Relaxed point defects in InAlSi2S2Se4 (I4/mcm)

Each is one defect in a periodic cell, named by the atoms that it adds and removes. Nearby atoms may have rearranged, and its site needn't be the most stable one. Unless it was free, the lattice is the bulk crystal's, which may come from another functional.

One In vacancy (Al6In5S12Se24Si12, charge -1), relaxed in r2SCAN+rVV10:
59
Lattice="3.9808 -3.9808 -8.796 -3.9808 3.9808 -8.796 15.9232 7.9616 0" pbc="T T T"
Si 7.963 3.982 -16.195
Se 5.252 1.264 -14.771
Se 9.229 2.718 -14.785
Se 6.698 5.245 -14.785
Se 10.674 6.696 -14.767
Al 3.942 -0.002 -13.203
In 3.909 3.905 -13.198
Al 7.964 3.982 -13.205
In 12.016 4.054 -13.207
Al 11.987 7.964 -13.202
Se 5.251 -1.242 -11.62
Se 2.698 1.267 -11.622
Se -1.246 2.695 -11.611
Se 6.699 2.717 -11.619
Se 9.228 5.245 -11.618
Se 17.173 5.264 -11.607
Se 13.229 6.697 -11.62
Se 10.68 9.207 -11.619
Si 4.003 0.055 -10.212
Si -0.007 3.984 -10.209
Si 7.963 3.981 -10.199
Si 15.931 3.975 -10.208
Si 11.927 7.91 -10.21
S 2.88 -1.104 -8.807
S 13.087 1.146 -8.801
S 5.162 1.183 -8.805
S 9.105 2.836 -8.8
S 17.043 2.82 -8.795
S 1.164 2.856 -8.815
S -1.121 5.138 -8.797
S 6.82 5.124 -8.8
S 14.76 5.103 -8.814
S 2.838 6.817 -8.799
S 10.763 6.784 -8.804
S 13.048 9.069 -8.803
Si 4.036 0.019 -7.399
Si 0.009 3.968 -7.403
Si 7.963 3.98 -7.401
Si 15.915 3.991 -7.401
Si 11.89 7.945 -7.397
Se 5.249 -1.286 -5.99
Se 2.739 1.265 -5.988
Se -1.278 2.73 -5.999
Se 6.697 2.717 -5.982
Se 9.228 5.242 -5.981
Se 17.206 5.231 -6.001
Se 13.185 6.696 -5.988
Se 10.677 9.248 -5.987
In 0.002 -0.002 -4.405
Al 3.983 -0.045 -4.407
In 3.942 3.941 -4.408
Al 7.962 3.979 -4.394
In 11.986 4.023 -4.399
Al 11.944 8.005 -4.405
Se 5.25 1.267 -2.84
Se 9.226 2.714 -2.815
Se 6.699 5.246 -2.815
Se 10.674 6.694 -2.84
Si 7.962 3.981 -1.405
